Relaxed structures from a DFT study of SiF2N(CH3)2 adsorbed on Si-terminated C54-TiSi2(111)

They can include metastable forms and reference structures, such as a clean host or a free molecule. Learned potentials proposed many of the starting structures, and made any amorphous part.

A slab (C2F2H6NSi49Ti24), relaxed in rev-vdW-DF2 with the first 30 atoms held:
84
Lattice="11.8869 0 0 -3.2621 11.4608 0 0 0 25" pbc="T T F"
Si 0.07 2.651 6
Si 6.014 2.651 6
Si 2.945 6.471 6
Si 8.889 6.471 6
Si -0.123 10.292 6
Si 5.82 10.292 6
Si 3.042 1.896 6.934
Si 8.986 1.896 6.934
Si -0.026 5.716 6.934
Si 5.917 5.716 6.934
Si 2.849 9.536 6.934
Si 8.792 9.536 6.934
Ti 5.072 0.384 7.256
Ti 11.016 0.384 7.256
Ti 2.004 4.204 7.256
Ti 7.947 4.204 7.256
Ti -1.065 8.024 7.256
Ti 4.879 8.024 7.256
Ti -0.968 3.448 8.19
Ti 4.975 3.448 8.19
Ti 1.907 7.269 8.19
Ti 7.85 7.269 8.19
Ti -1.162 11.089 8.19
Ti 4.782 11.089 8.19
Si 1.062 1.936 8.512
Si 7.005 1.936 8.512
Si 3.937 5.757 8.512
Si 9.88 5.757 8.512
Si 0.868 9.577 8.512
Si 6.812 9.577 8.512
Si -2.153 8.865 9.437
Si 3.991 1.209 9.455
Si 9.939 1.21 9.459
Si 0.932 5.031 9.461
Si 6.866 5.021 9.459
Si 3.807 8.856 9.461
Si 8.862 3.449 9.735
Si 2.924 3.456 9.736
Si -0.148 7.274 9.727
Si 5.802 7.274 9.736
Si 2.724 11.093 9.735
Si 8.672 11.103 9.723
Si -0.042 2.695 10.544
Si 5.886 2.694 10.546
Si 2.838 6.536 10.534
Si 8.773 6.534 10.53
Si 5.702 10.34 10.543
Si -0.265 10.35 10.556
Ti 1.992 1.185 11.11
Ti 7.94 1.179 11.126
Ti -1.079 4.989 11.117
Ti 4.867 5.003 11.139
Ti 1.795 8.834 11.137
Ti 7.748 8.832 11.136
Ti 4.902 0.417 11.903
Ti 10.901 0.43 11.901
Ti 1.872 4.264 11.903
Ti 7.805 4.255 11.911
Ti -1.189 8.074 11.93
Ti 4.74 8.092 11.894
Si 0.74 6.551 12.246
Si -2.218 10.402 12.249
Si 3.818 2.735 12.263
Si 9.765 2.731 12.25
Si 6.698 6.576 12.258
Si 3.624 10.395 12.27
Si 0.207 2.619 12.908
Si 6.151 2.576 12.907
Si 3.083 6.411 12.892
Si 9.029 6.402 12.868
Si 5.967 10.245 12.902
Si 0.123 10.12 13.03
Si -0.978 8.034 14.466
H 1.934 8.444 14.746
N 0.111 9.528 14.911
F -0.275 6.869 15.355
F -2.269 8.41 15.384
C 1.471 9.197 15.399
H 2.097 10.104 15.386
H -1.503 10.828 15.395
H 3.391 0.005 15.764
C -0.507 10.566 15.774
H 1.414 8.796 16.422
H -0.605 10.191 16.803

A slab (C2F2H6NSi49Ti24), relaxed in rev-vdW-DF2 with the first 30 atoms held:
84
Lattice="11.8869 0 0 -3.2621 11.4608 0 0 0 25" pbc="T T F"
Si 0.07 2.651 6
Si 6.014 2.651 6
Si 2.945 6.471 6
Si 8.889 6.471 6
Si -0.123 10.292 6
Si 5.82 10.292 6
Si 3.042 1.896 6.934
Si 8.986 1.896 6.934
Si -0.026 5.716 6.934
Si 5.917 5.716 6.934
Si 2.849 9.536 6.934
Si 8.792 9.536 6.934
Ti 5.072 0.384 7.256
Ti 11.016 0.384 7.256
Ti 2.004 4.204 7.256
Ti 7.947 4.204 7.256
Ti -1.065 8.024 7.256
Ti 4.879 8.024 7.256
Ti -0.968 3.448 8.19
Ti 4.975 3.448 8.19
Ti 1.907 7.269 8.19
Ti 7.85 7.269 8.19
Ti -1.162 11.089 8.19
Ti 4.782 11.089 8.19
Si 1.062 1.936 8.512
Si 7.005 1.936 8.512
Si 3.937 5.757 8.512
Si 9.88 5.757 8.512
Si 0.868 9.577 8.512
Si 6.812 9.577 8.512
Si 3.984 1.225 9.437
Si 9.944 1.215 9.461
Si 0.927 5.03 9.459
Si 6.866 5.029 9.455
Si -2.145 8.842 9.459
Si 3.807 8.852 9.461
Si 2.922 3.463 9.723
Si 8.861 3.452 9.735
Si -0.15 7.27 9.735
Si 5.799 7.276 9.735
Si 2.727 11.094 9.728
Si 8.677 11.094 9.736
Si -0.048 2.699 10.543
Si 2.833 6.515 10.544
Si 8.761 6.515 10.547
Si -0.239 10.354 10.53
Si 5.712 10.356 10.534
Si 5.872 2.709 10.556
Ti 1.998 1.191 11.136
Ti 7.932 1.194 11.137
Ti -1.072 5 11.127
Ti 4.867 5.006 11.111
Ti 1.797 8.81 11.117
Ti 7.743 8.823 11.139
Ti 4.948 0.434 11.93
Ti 10.877 0.451 11.895
Ti 7.777 4.238 11.903
Ti 1.889 4.25 11.901
Ti -1.207 8.076 11.911
Ti 4.747 8.085 11.904
Si 3.919 2.762 12.249
Si 3.616 10.371 12.248
Si 9.762 2.755 12.27
Si 0.753 6.552 12.251
Si 6.693 6.556 12.263
Si -2.314 10.396 12.258
Si 0.217 2.606 12.902
Si 3.083 6.439 12.907
Si 9.026 6.396 12.907
Si 0.016 10.224 12.869
Si 5.959 10.231 12.892
Si 6.26 2.483 13.029
Si 5.161 0.398 14.467
H 8.074 0.803 14.729
N 6.254 1.888 14.91
F 3.87 0.781 15.382
C 7.616 1.552 15.389
H 8.243 2.458 15.376
H 4.648 3.193 15.405
F 2.597 10.693 15.359
C 5.645 2.927 15.779
H 6.285 3.824 15.766
H 7.564 1.147 16.41
H 5.551 2.55 16.808

A slab (C2F2H6NSi49Ti24), relaxed in rev-vdW-DF2 with the first 30 atoms held:
84
Lattice="11.8869 0 0 -3.2621 11.4608 0 0 0 25" pbc="T T F"
Si 0.07 2.651 6
Si 6.014 2.651 6
Si 2.945 6.471 6
Si 8.889 6.471 6
Si -0.123 10.292 6
Si 5.82 10.292 6
Si 3.042 1.896 6.934
Si 8.986 1.896 6.934
Si -0.026 5.716 6.934
Si 5.917 5.716 6.934
Si 2.849 9.536 6.934
Si 8.792 9.536 6.934
Ti 5.072 0.384 7.256
Ti 11.016 0.384 7.256
Ti 2.004 4.204 7.256
Ti 7.947 4.204 7.256
Ti -1.065 8.024 7.256
Ti 4.879 8.024 7.256
Ti -0.968 3.448 8.19
Ti 4.975 3.448 8.19
Ti 1.907 7.269 8.19
Ti 7.85 7.269 8.19
Ti -1.162 11.089 8.19
Ti 4.782 11.089 8.19
Si 1.062 1.936 8.512
Si 7.005 1.936 8.512
Si 3.937 5.757 8.512
Si 9.88 5.757 8.512
Si 0.868 9.577 8.512
Si 6.812 9.577 8.512
Si 3.783 8.856 9.441
Si 3.997 1.211 9.457
Si 9.944 1.206 9.461
Si 0.922 5.02 9.45
Si 6.876 5.032 9.464
Si -2.135 8.851 9.46
Si 2.918 3.452 9.723
Si 8.87 3.45 9.74
Si -0.141 7.273 9.726
Si 5.787 7.271 9.735
Si 2.727 11.101 9.731
Si 8.675 11.09 9.737
Si 5.898 2.702 10.545
Si 8.788 6.521 10.534
Si -0.241 10.344 10.544
Si 5.7 10.325 10.541
Si -0.056 2.694 10.551
Si 2.808 6.541 10.558
Ti 1.993 1.181 11.127
Ti 7.939 1.177 11.126
Ti -1.062 5.009 11.144
Ti 4.855 5.01 11.126
Ti 1.794 8.831 11.111
Ti 7.756 8.817 11.126
Ti 4.93 0.449 11.901
Ti 10.882 0.441 11.903
Ti 1.869 4.255 11.888
Ti 7.815 4.267 11.902
Ti -1.173 8.074 11.903
Ti 4.723 8.057 11.945
Si 3.827 2.745 12.241
Si 3.615 10.395 12.229
Si 9.769 2.746 12.265
Si 0.87 6.579 12.259
Si 6.684 6.563 12.258
Si -2.315 10.376 12.267
Si 0.22 2.612 12.917
Si 6.171 2.596 12.904
Si 9.018 6.437 12.895
Si 0.026 10.239 12.905
Si 5.96 10.238 12.894
Si 3.194 6.27 13.009
Si 4.781 7.774 14.482
H 5.243 4.875 14.746
N 3.665 6.289 14.915
H 3.685 4.205 15.312
C 4.366 5.069 15.379
F 6.085 7.431 15.391
H 1.961 7.463 15.408
F 4.043 8.91 15.384
H 1.797 5.71 15.726
C 2.485 6.569 15.769
H 4.7 5.205 16.418
H 2.805 6.738 16.808

A slab (C2F2H6NSi49Ti24), relaxed in rev-vdW-DF2 with the first 30 atoms held:
84
Lattice="11.8869 0 0 -3.2621 11.4608 0 0 0 25" pbc="T T F"
Si 0.07 2.651 6
Si 6.014 2.651 6
Si 2.945 6.471 6
Si 8.889 6.471 6
Si -0.123 10.292 6
Si 5.82 10.292 6
Si 3.042 1.896 6.934
Si 8.986 1.896 6.934
Si -0.026 5.716 6.934
Si 5.917 5.716 6.934
Si 2.849 9.536 6.934
Si 8.792 9.536 6.934
Ti 5.072 0.384 7.256
Ti 11.016 0.384 7.256
Ti 2.004 4.204 7.256
Ti 7.947 4.204 7.256
Ti -1.065 8.024 7.256
Ti 4.879 8.024 7.256
Ti -0.968 3.448 8.19
Ti 4.975 3.448 8.19
Ti 1.907 7.269 8.19
Ti 7.85 7.269 8.19
Ti -1.162 11.089 8.19
Ti 4.782 11.089 8.19
Si 1.062 1.936 8.512
Si 7.005 1.936 8.512
Si 3.937 5.757 8.512
Si 9.88 5.757 8.512
Si 0.868 9.577 8.512
Si 6.812 9.577 8.512
Si 3.984 1.205 9.454
Si 9.939 1.212 9.464
Si 0.922 5.033 9.456
Si 6.845 5.035 9.454
Si -2.153 8.849 9.464
Si 3.808 8.845 9.466
Si 2.922 3.458 9.739
Si 8.864 3.451 9.739
Si -0.149 7.274 9.729
Si 2.722 11.085 9.732
Si 8.67 11.097 9.748
Si 5.818 7.28 9.786
Si -0.046 2.704 10.531
Si 5.879 2.709 10.512
Si 2.831 6.526 10.532
Si 8.738 6.48 10.459
Si -0.25 10.344 10.541
Si 5.707 10.34 10.548
Ti 1.988 1.189 11.143
Ti 7.924 1.182 11.121
Ti -1.077 5.006 11.127
Ti 4.87 5.01 11.147
Ti 1.792 8.823 11.121
Ti 7.727 8.792 11.172
Ti 4.918 0.452 11.899
Ti 10.864 0.458 11.908
Ti 1.852 4.287 11.893
Ti 7.791 4.281 11.927
Ti -1.199 8.116 11.881
Ti 4.731 8.09 11.905
Si 3.797 2.763 12.271
Si 9.708 2.755 12.298
Si 0.713 6.577 12.263
Si -2.343 10.394 12.267
Si 3.608 10.391 12.252
Si 8.926 6.548 12.738
Si 6.135 2.601 12.843
Si 6.462 6.431 12.805
Si 0.162 2.642 12.89
Si 3.042 6.47 12.886
Si 0.001 10.264 12.903
Si 5.941 10.266 12.915
Si 7.812 4.476 14.466
H 4.854 4.644 14.659
N 6.565 5.91 14.747
H 8.022 7.395 15.23
F 9.081 5.022 15.335
C 5.274 5.431 15.301
H 4.561 6.268 15.351
F 7.25 3.374 15.535
C 7.061 7.02 15.606
H 6.327 7.84 15.59
H 5.431 5.021 16.309
H 7.199 6.665 16.638

A slab (C2F2H6NSi49Ti24), relaxed in rev-vdW-DF2 with the first 30 atoms held:
84
Lattice="11.8869 0 0 -3.2621 11.4608 0 0 0 25" pbc="T T F"
Si 0.07 2.651 6
Si 6.014 2.651 6
Si 2.945 6.471 6
Si 8.889 6.471 6
Si -0.123 10.292 6
Si 5.82 10.292 6
Si 3.042 1.896 6.934
Si 8.986 1.896 6.934
Si -0.026 5.716 6.934
Si 5.917 5.716 6.934
Si 2.849 9.536 6.934
Si 8.792 9.536 6.934
Ti 5.072 0.384 7.256
Ti 11.016 0.384 7.256
Ti 2.004 4.204 7.256
Ti 7.947 4.204 7.256
Ti -1.065 8.024 7.256
Ti 4.879 8.024 7.256
Ti -0.968 3.448 8.19
Ti 4.975 3.448 8.19
Ti 1.907 7.269 8.19
Ti 7.85 7.269 8.19
Ti -1.162 11.089 8.19
Ti 4.782 11.089 8.19
Si 1.062 1.936 8.512
Si 7.005 1.936 8.512
Si 3.937 5.757 8.512
Si 9.88 5.757 8.512
Si 0.868 9.577 8.512
Si 6.812 9.577 8.512
Si 6.852 5.036 9.44
Si 3.99 1.2 9.45
Si 9.944 1.212 9.464
Si 0.933 5.03 9.46
Si -2.137 8.846 9.461
Si 3.803 8.852 9.457
Si 2.928 3.453 9.726
Si 8.855 3.45 9.735
Si -0.144 7.269 9.737
Si 5.796 7.281 9.73
Si 2.724 11.092 9.724
Si 8.676 11.091 9.74
Si -0.031 2.7 10.533
Si 2.827 6.523 10.544
Si 8.769 6.505 10.542
Si 5.704 10.343 10.545
Si 5.876 2.72 10.559
Si -0.25 10.334 10.551
Ti 2.006 1.188 11.144
Ti 7.924 1.189 11.125
Ti -1.063 4.996 11.126
Ti 4.862 5.01 11.111
Ti 1.799 8.821 11.127
Ti 7.745 8.817 11.126
Ti 4.937 0.434 11.888
Ti 10.883 0.446 11.902
Ti 7.792 4.236 11.944
Ti 1.895 4.253 11.902
Ti -1.199 8.081 11.903
Ti 4.736 8.089 11.901
Si 6.684 6.575 12.228
Si 3.633 10.385 12.242
Si 9.752 2.742 12.258
Si 3.939 2.758 12.259
Si 0.754 6.555 12.267
Si -2.312 10.386 12.265
Si 0.199 2.616 12.895
Si 3.095 6.418 12.905
Si 9.029 6.416 12.895
Si 5.978 10.234 12.903
Si 0.026 10.252 12.917
Si 6.262 2.451 13.011
Si 7.855 3.952 14.481
H 8.314 1.053 14.745
N 6.737 2.469 14.915
H 6.757 0.385 15.316
C 7.438 1.249 15.379
H 5.035 3.645 15.406
F 9.16 3.605 15.387
F 7.123 5.088 15.386
H 4.874 1.893 15.741
C 5.561 2.754 15.772
H 7.775 1.387 16.418
H 5.886 2.933 16.807
